Relaxed structures: amorphous Sb49S41Se10

A learned potential made each cell by melting and quenching, and DFT then relaxed it at 0 K.

A cell of the glass, with its volume free (S40Sb48Se10), relaxed in r2SCAN+rVV10:
98
Lattice="14.2362 0 0 0 14.2362 0 0 0 14.2362" pbc="T T T"
S 12.545 9.123 0.087
S 13.953 3.084 0.164
Sb 6.112 0.86 0.261
Se 7.076 5.677 0.586
Sb 11.992 13.641 0.667
Sb 9.363 6.857 0.865
Se 5.423 9.495 0.895
S 8.164 1.865 1.154
Sb 3.921 12.214 1.314
S 6.273 12.971 1.605
Sb 3.908 7.303 1.712
Se 10.109 12.223 1.768
Sb 12.345 2.521 1.935
S 2.232 4.891 1.897
Sb 1.509 8.943 1.883
S 2.864 0.112 2.018
S 10.993 4.635 2
Sb 7.402 9.921 2.526
Sb 0.288 6.408 2.605
S 13.321 13.746 2.79
Sb 4.807 3.421 3.065
Sb 7.879 1.251 3.522
Se 7.255 7.469 3.498
Sb 10.892 8.69 3.534
S 12.719 10.324 3.665
Sb 4.043 10.599 3.819
Sb 11.528 12.502 3.944
Sb 4.125 0.669 4.014
S 13.458 3.465 3.993
S 10.249 1.551 4.052
Se 7.07 3.625 4.29
Sb 11.324 4.673 4.43
S 2.028 6.595 4.476
S 6.358 11.014 4.516
S 12.361 7.003 4.611
S 1.962 1.527 4.944
Sb 0.902 11.53 5.076
Sb 3.176 4.03 5.488
S 9.751 9.66 5.506
S 3.234 12.207 5.566
Sb 7.743 8.26 5.903
S 4.726 5.913 6.242
S 9.09 13.081 6.184
S 8.824 6.059 6.25
Sb 2.529 8.181 6.399
S 14.05 13.255 6.447
Sb 10.475 0.857 6.528
Sb 0.465 4.705 6.704
Sb 7.048 0.116 6.843
S 0.61 9.679 6.764
S 4.453 2.504 7.053
Sb 1.764 0.382 7.155
S 8.498 2.096 7.292
Sb 5.932 4.391 7.694
Sb 12.009 8.45 7.773
Sb 13.956 2.271 8.087
Se 11.635 4.682 8.074
S 11.972 10.909 8.211
S 4.304 10.29 8.34
Sb 1.779 6.367 8.641
Sb 9.268 5.835 8.667
Sb 6.66 9.836 8.878
S 6.66 7.32 9.047
S 9.952 8.139 9.151
Se 7.098 13.451 9.212
Sb 9.902 11.364 9.456
Sb 4.233 13.182 9.529
Sb 10.492 14.176 9.665
Sb 2.279 10.03 9.839
S 1.735 12.375 9.812
Se 4.462 4.488 9.888
Sb 13.766 7.568 9.974
S 12.905 13.854 10.181
Sb 0.597 3.307 10.588
Sb 12.463 5.047 10.567
Sb 6.07 2.023 10.832
S 3.888 0.953 11.044
Sb 5.222 6.741 11.033
Sb 13.274 11.527 11.052
S 6.892 10.293 11.262
S 10.905 11.254 11.758
S 9.489 2.914 11.93
Sb 5.117 11.857 11.992
Se 3.32 10.044 12.198
Sb 7.383 5.083 12.35
S 7.211 0.035 12.373
Sb 9.706 0.649 12.436
Sb 11.05 8.357 12.449
Sb 13.371 1.508 12.45
S 5.691 3.34 12.891
S 0.973 0.009 13.126
S 10.549 5.976 13.169
Sb 0.561 8.532 13.422
S 3.505 6.835 13.524
S 14.157 6.141 13.617
Sb 2.012 4.825 13.692
Se 8.865 9.02 13.658
Sb 14.158 12.101 13.754

A cell of the glass, with its volume free (S42Sb50Se10), relaxed in r2SCAN+rVV10:
102
Lattice="14.2812 0 0 0 14.2812 0 0 0 14.2812" pbc="T T T"
Sb 13.466 1.896 0.418
Se 5.984 13.152 0.38
Sb 7.098 1.224 0.547
Sb 7.162 7.572 0.452
S 1.886 11.184 0.69
Sb 3.864 4.559 0.771
S 13.246 6.255 1.042
S 2.386 7.606 0.959
Sb 0.527 9.218 1.388
S 9.254 0.316 1.468
S 5.134 9.952 1.596
S 10.369 10.893 1.583
Sb 8.342 4.172 1.675
S 3.314 2.441 2.04
Sb 0.696 4.857 2.13
Sb 12.703 11.891 2.062
Sb 10.921 8.51 2.263
S 0.708 13.75 2.434
Sb 5.83 5.959 2.495
S 13.411 3.032 2.635
Sb 2.811 12.481 2.736
Sb 10.083 2.214 2.838
Se 8.481 8.23 3.158
Sb 4.313 8.308 3.322
Se 11.841 13.881 3.486
S 6.299 0.904 3.586
S 11.247 5.876 3.95
Sb 8.758 5.779 4.121
Se 0.405 6.527 4.264
S 11.827 9.544 4.254
Sb 4.103 2.351 4.38
S 2.002 10.827 4.385
S 8.621 12.623 4.515
Sb 6.212 12.833 4.558
Sb 14.205 0.025 4.695
Sb 7.954 2.214 4.917
S 4.038 5.811 5.067
Se 3.071 0.099 5.157
Sb 11.997 7.496 5.748
Sb 14.263 11.539 5.685
S 1.616 3.318 5.758
Sb 5.764 9.268 5.76
Sb 8.7 9.796 5.99
Sb 9.664 0.002 6.058
Sb 11.94 3.338 6.219
Sb 1.875 5.733 6.228
Sb 5.913 6.512 6.638
S 9.768 7.686 6.914
Sb 5.953 14.007 7.191
S 9.823 3.532 7.425
S 11.408 12.318 7.389
S 12.843 5.225 7.491
S 4.602 3.205 7.613
Se 13.207 1.742 7.935
S 2.335 8.959 7.91
Se 1.021 12.422 7.923
Sb 2.345 2.225 7.97
S 8.269 13.7 7.975
S 13.289 8.89 8.334
Sb 5.249 11.572 8.507
S 4.447 6.304 8.621
Sb 8.003 10.745 8.722
S 7.322 8.303 9.097
Sb 12.558 13.478 9.137
Sb 10.904 4.974 9.2
Sb 11.135 9.828 9.231
Sb 0.817 10.216 9.398
Sb 5.862 2.3 9.57
Sb 0.85 6.17 9.578
Sb 4.096 8.523 9.592
S 1.546 3.749 9.803
S 4.029 0.77 10.098
Se 10.563 0.94 10.224
Sb 12.502 2.741 10.333
S 12.316 11.376 10.831
S 0.636 0.5 11.071
S 10.683 8.179 11.072
S 2.998 11.682 11.115
S 13.265 6.009 11.154
Sb 5.25 12.691 11.242
Se 2.499 7.285 11.321
Sb 8.212 7.972 11.343
Sb 5.346 4.616 11.371
Sb 8.279 5.03 11.356
Sb 2.484 1.811 12.065
S 6.028 10.425 12.265
S 9.134 12.098 12.441
Sb 1.208 12.759 12.509
S 8.068 1.596 12.571
Sb 10.305 0.641 12.982
S 5.246 7.139 13.162
Sb 11.151 10.812 13.162
Sb 0.336 6.635 13.257
S 13.959 9.069 13.347
S 5.2 3.197 13.427
S 11.46 2.851 13.529
Se 0.846 3.564 13.671
Sb 3.89 9.211 13.798
S 2.677 14.251 13.764
Sb 9.405 5.824 13.891
S 12.528 12.74 14.027
Sb 7.531 11.122 14.109

A cell of the glass, with its volume free (S40Sb48Se10), relaxed in r2SCAN+rVV10:
98
Lattice="14.1503 0 0 0 14.1503 0 0 0 14.1503" pbc="T T T"
Sb 13.827 0.381 0.071
S 10.154 0.071 0.176
Se 9.793 6.731 0.178
S 3.72 7.7 0.269
Sb 11.465 10.892 0.364
Sb 7.057 9.732 0.887
Sb 12.21 7.406 1.153
Sb 6.384 13.175 1.423
Se 6.621 1.669 1.619
Sb 0.713 4.272 1.746
S 1.878 11.234 1.692
S 6.672 5.934 1.921
S 2.918 0.861 2.096
S 11.582 2.68 2.214
Sb 8.631 7.763 2.256
Sb 4.528 7.205 2.542
Sb 9.964 0.412 2.615
Se 11.142 9.358 2.577
Sb 0.698 14.05 2.743
S 0.872 7.741 2.797
S 8.335 12.387 2.798
Sb 3.951 10.512 2.912
Sb 3.311 4.551 3.056
S 11.89 13.134 3.119
Sb 9.796 3.873 3.516
Sb 13.714 2.442 3.682
Sb 4.088 1.666 4.141
Se 11.133 5.981 4.088
Sb 4.743 12.987 4.346
Sb 0.474 9.651 4.357
S 6.797 9.855 4.418
Sb 0.304 6.159 4.65
S 2.852 9.831 5.014
S 7.133 0.99 5.165
Sb 7.396 12.225 5.186
S 2.626 5.473 5.255
Se 6.845 6.414 5.29
S 1.97 1.388 5.475
Sb 9.295 7.414 5.58
Sb 11.596 13.628 5.63
S 10.17 2.798 5.662
S 10.526 11.405 5.856
S 14.08 8.066 6.165
Sb 7.757 2.895 6.445
Sb 5.905 8.664 6.413
Sb 0.08 12.698 6.725
Sb 3.587 13.007 7
Se 13.288 2.417 7.213
S 4.672 3.09 7.368
Sb 1.989 2.843 7.578
Se 9.574 5.759 7.555
S 8.055 9.175 7.595
S 5.314 11.277 7.698
S 13.394 10.793 8.079
Sb 4.586 5.472 8.175
Sb 6.286 13.573 8.195
Sb 10.696 11.267 8.356
S 11.182 13.736 8.458
Sb 2.475 9.322 8.592
S 8.089 1.915 8.795
Sb 11.549 3.498 8.816
Sb 13.963 0.228 9.122
S 2.257 1 9.169
S 13.038 5.404 9.211
Sb 8.576 7.401 9.322
S 4.52 8.241 9.349
S 8.352 12.142 9.465
S 2.817 4.829 9.822
S 6.416 5.096 9.827
S 10.719 8.461 9.835
Sb 6.011 2.671 9.985
S 1.008 8.074 10.114
S 2.717 11.297 10.147
S 5.341 13.653 10.497
Sb 9.72 13.877 10.527
Sb 13.941 11.755 10.567
Sb 5.111 11.198 10.738
S 11.936 2.078 10.973
S 9.86 5.162 11.023
Sb 11.899 6.629 11.055
Sb 2.801 6.848 11.264
Se 11.469 11.988 11.48
Sb 0.254 3.895 11.852
S 7.347 2.437 12.134
Sb 10.546 3.345 12.594
Se 1.354 13.241 12.657
S 1.114 5.97 12.87
Sb 9.021 10.32 13.043
Sb 5.72 8.145 13.052
S 4.532 11.465 13.232
Sb 8.229 13.125 13.246
S 12.516 4.572 13.371
Sb 2.18 10.787 13.409
Sb 5.354 1.845 13.466
S 12.808 9.061 13.54
Sb 6.812 5.493 13.622
Se 4.482 4.291 13.703
Sb 1.659 2.423 13.898

A cell of the glass, with its volume free (S42Sb50Se10), relaxed in r2SCAN+rVV10:
102
Lattice="14.2796 0 0 0 14.2796 0 0 0 14.2796" pbc="T T T"
S 11.411 13.957 0.041
Sb 5.768 12.205 0.06
S 5.602 5.659 0.495
S 8.59 1.573 0.707
Sb 2.446 3.047 0.712
S 12.752 3.659 0.847
Sb 0.66 13.214 0.841
Sb 9.184 13.493 1.139
S 2.259 7.182 1.234
S 13.679 11.151 1.385
Sb 6.445 1.634 1.926
S 5.209 9.038 1.917
Sb 11.895 5.644 2.143
S 9.662 4.609 2.206
S 2.657 12.777 2.243
Sb 11.974 1.766 2.324
S 9.798 10.417 2.396
Se 6.325 13.377 2.431
S 14.073 0.447 2.593
Sb 3.428 4.884 2.696
Sb 8.278 8.678 3.15
S 1.035 5.114 3.497
Sb 3.567 8.356 3.562
S 13.62 8.623 3.685
Sb 2.152 11.051 3.896
S 4.037 2.759 4.053
Se 6.645 5.706 4.14
Se 7.683 1.965 4.242
Sb 13.36 10.969 4.444
S 10.602 13.489 4.393
S 12.496 3.007 4.501
S 10.037 7.453 4.485
Sb 0.7 2.953 4.603
Sb 9.168 5.158 4.589
Sb 10.55 11.174 5.332
S 3.788 12.235 5.322
Sb 5.9 3.458 5.478
S 5.175 9.039 5.498
Sb 13.855 7.135 5.64
Sb 7.68 10.201 5.595
Sb 6.718 12.961 5.987
S 14.182 13.628 6.018
Sb 10.164 0.865 6.136
S 1.653 8.34 6.383
S 4.005 5.646 6.459
Sb 2.058 0.264 6.76
S 0.89 4.063 6.788
Sb 5.944 7.117 6.914
S 12.438 8.34 7.233
Sb 13.65 10.529 7.256
Sb 3.655 11.085 7.53
S 11.441 11.618 7.617
Se 8.711 13.589 7.632
Sb 12.696 0.699 7.669
Se 4.967 1.488 7.98
S 5.886 12.007 8.113
Se 9.599 5.495 8.16
Sb 2.608 6.813 8.163
Se 8.697 8.952 8.374
Sb 0.771 2.302 8.513
Sb 11.892 4.388 8.508
Sb 7.462 2.381 8.564
S 2.327 12.941 8.611
S 4.618 8.013 8.858
Sb 3.804 3.418 9.32
Se 10.912 2.172 9.397
Sb 13.118 13.05 9.759
Sb 10.238 7.493 9.878
Sb 6.389 4.695 10.022
S 1.998 9.45 10.223
Sb 13.806 9.231 10.339
Sb 8.538 10.747 10.298
Sb 7.606 0.749 10.948
S 11.007 13.289 10.895
Sb 4.714 0.041 11.042
S 0.391 0.152 11.098
S 0.009 6.963 11.165
Sb 12.262 5.427 11.313
S 10.485 9.735 11.347
S 3.28 2.182 11.365
S 8.306 6.868 11.395
Se 5.037 11.357 11.455
S 14.255 3.806 11.706
Sb 2.427 11.44 11.659
Sb 6.818 8.928 11.849
Sb 10.869 1.068 12.235
S 2.926 5.779 12.214
S 13.63 10.768 12.28
Sb 7.355 3.237 12.399
S 9.809 4.087 12.517
Sb 13.679 1.629 12.784
Sb 4.451 4.022 13.158
S 8.03 12.683 13.363
Se 4.52 0.116 13.672
Sb 8.973 6.096 13.725
Sb 1.031 5.281 13.779
S 2.583 10.312 13.854
Sb 11.576 7.331 13.968
S 7.88 9.151 14.071
Sb 0.295 9.432 14.123
Sb 10.253 10.007 14.12
Sb 4.314 7.701 14.21

A cell of the glass, with its volume free (S40Sb48Se10), relaxed in r2SCAN+rVV10:
98
Lattice="14.0297 0 0 0 14.0297 0 0 0 14.0297" pbc="T T T"
S 12.522 0.496 0.035
S 6.765 13.198 0.026
Sb 10.438 7.849 0.422
Se 1.986 1.784 0.537
Sb 4.872 0.782 0.63
Sb 10.207 13.87 0.563
S 5.278 4.398 0.814
S 12.372 6.102 1.013
Se 10.984 11.451 1.213
Sb 3.344 7.29 1.447
S 2.659 9.682 1.61
S 3.61 12.805 1.641
Sb 1.525 3.898 1.964
Se 8.489 6.381 1.974
Sb 1.149 13.499 1.99
Sb 0.175 9.772 2.068
Sb 9.036 3.83 2.433
S 6.092 9.789 2.427
Se 13.091 3.246 2.574
Sb 6.181 3.841 3.043
Se 5.569 1.28 3.149
Sb 8.449 9.751 3.166
S 11.873 13.952 3.334
Sb 12.38 6.123 3.48
S 8.328 12.203 3.48
S 0.793 6.645 3.635
Sb 5.268 7.699 3.607
Se 11.605 8.752 3.678
S 0.631 11.522 3.656
Se 1.359 0.697 4.42
Sb 2.799 3.115 4.621
Sb 12.89 1.692 4.701
Sb 4.998 11.708 4.685
Sb 10.26 12.851 4.918
Sb 3.293 9.374 5.003
S 9.272 1.071 5.117
S 3.762 5.681 5.232
Se 7.811 8.74 5.495
S 7.466 4.606 5.808
Sb 12.915 9.123 5.892
S 0.848 3.87 5.994
Sb 9.55 5.979 6.053
Sb 1.241 6.343 6.071
Sb 7.308 0.57 6.507
S 12.718 6.767 6.641
Sb 3.695 13.47 6.63
S 10.619 3.872 6.886
S 10.878 9.834 7.007
Sb 6.315 10.413 6.98
S 4.356 8.895 7.223
S 1.539 12.253 7.15
Sb 5.023 5.703 7.391
S 12.158 13.375 7.361
S 5.029 3.232 7.649
Sb 7.521 3.179 7.866
Sb 0.16 0.621 8.01
S 8.5 13.058 8.003
S 9.239 6.625 8.398
Sb 10.384 0.551 8.639
S 4.716 12.377 8.632
S 2.995 5.918 8.908
Sb 11.135 4.997 9.008
S 12.805 2.546 9.059
Sb 0.932 4.01 9.193
Sb 1.208 8.912 9.224
Sb 11.406 8.956 9.23
Sb 2.421 11.634 9.379
S 13.4 10.519 9.474
Sb 2.875 1.886 9.557
S 9.623 10.4 10.112
S 9.729 3.671 10.547
Sb 0.939 0.126 10.831
S 6.557 1.579 10.767
Se 5.85 9.993 10.933
Sb 11.321 12.988 10.852
S 5.923 4.821 11.109
Sb 4.114 6.749 11.106
Sb 8.142 8.672 11.153
S 13.468 6.305 11.444
Sb 6.41 13.266 11.554
Sb 12.522 1.47 11.698
Se 2.065 8.917 11.705
Sb 4.635 2.794 11.804
Sb 0.632 4.232 12.095
S 3.957 13.526 12.067
S 9.408 13.492 12.274
S 9.969 6.518 12.432
S 2.827 5.237 12.603
Sb 10.892 4.142 12.692
S 12.38 9.148 12.801
Sb 0.244 7.64 13.307
S 8.486 9.436 13.425
Sb 3.062 11.549 13.43
Sb 7.184 5.514 13.572
Sb 5.777 10.197 13.619
S 4.982 7.762 13.696
Sb 8.502 2.921 13.789
Sb 13.122 11.392 13.792

A cell of the glass, with its volume free (S42Sb50Se10), relaxed in r2SCAN+rVV10:
102
Lattice="14.4408 0 0 0 14.4408 0 0 0 14.4408" pbc="T T T"
Sb 7.491 10.624 0.017
Sb 3.99 3.363 0.297
Sb 13.104 12.422 0.3
Sb 0.05 3.328 0.53
Se 6.533 5.035 0.743
S 12.798 5.285 0.751
Sb 8.59 13.171 0.905
Se 9.838 3.092 1.183
Sb 1.85 6.922 1.203
S 10.865 11.508 1.257
Se 9.869 7.091 1.621
S 3.773 12.537 1.711
S 4.961 1.623 1.946
S 3.8 8.195 1.941
S 14.273 1.782 2.493
Sb 11.137 4.972 2.55
S 0.314 9.983 2.47
Sb 7.707 3.107 2.768
S 2.451 5.059 2.799
Sb 7.931 10.236 2.894
Sb 10.742 0.598 2.999
Sb 12.459 9.138 3.039
Sb 5.671 13.192 3.115
Sb 4.591 6.22 3.372
Sb 7.974 7.33 3.358
Sb 3.586 1.915 3.95
S 8.527 0.964 3.958
Sb 2.262 10.217 3.973
S 12.789 6.992 4.289
Sb 10 12.312 4.341
S 8.643 4.773 4.433
Se 5.938 10.91 4.423
Sb 13.694 12.773 4.44
Sb 13.746 3.134 4.465
S 11.632 1.89 4.951
S 5.135 3.665 4.971
S 4.495 14.31 4.985
Sb 1.521 7.609 5.167
S 9.15 8.129 5.395
S 1.434 12.106 5.421
S 4.023 7.297 5.543
Sb 12.077 10.678 5.482
Sb 9.526 3.236 6.248
Sb 0.823 1.431 6.34
Sb 11.247 7.222 6.279
S 9.088 13.283 6.423
S 1.783 4.75 6.472
S 11.408 4.783 6.807
Sb 13.09 14.089 6.949
Sb 4.171 4.665 7.049
S 0.698 8.654 7.223
S 7.431 1.075 7.75
Sb 0.167 11.944 8.112
Se 4.029 2.265 8.194
Sb 0.311 3.565 8.181
S 7.937 4.391 8.162
Sb 6.277 13.402 8.323
Sb 10.276 12.808 8.486
Sb 14.031 6.933 8.637
Sb 2.42 13.648 8.622
Sb 10.254 1.328 8.793
S 4.865 9.343 8.818
S 9.685 7.345 8.976
Sb 6.251 7.415 9.395
S 8.055 12.033 9.409
Sb 6.718 2.449 9.699
Sb 11.723 8.503 9.734
Sb 9.686 4.954 9.866
Se 12.568 1.823 10.04
Sb 2.466 3.196 10.094
Se 3.045 11.954 10.501
S 13.697 12.147 10.5
S 4.452 6.25 10.633
S 0.785 7.87 10.58
S 5.709 14.427 10.554
Sb 1.11 0.741 10.658
S 8.99 2.023 10.798
Sb 5.577 10.49 10.905
S 7.155 8.599 11.402
S 14.252 4.573 11.67
Sb 0.94 10.93 11.822
Se 10.299 11.273 11.847
Se 8.138 5.566 11.887
S 11.698 7.265 11.859
Sb 7.63 13.34 11.909
Sb 12.097 3.432 12.072
Sb 11.672 13.412 12.361
Sb 14.089 6.91 12.531
S 5.144 2.848 12.626
Sb 2.937 14.269 12.656
Se 3.898 9.571 12.771
Sb 4.955 7.14 12.863
Sb 7.495 3.465 13.356
S 2.687 6.041 13.492
S 1.281 12.63 13.625
S 12.992 1.835 13.728
S 9.982 0.07 13.838
S 13.237 10.135 13.807
Sb 10.703 9.733 13.922
Sb 5.111 12.299 14.034
S 2.124 1.706 14.104
S 6.591 14.365 14.144
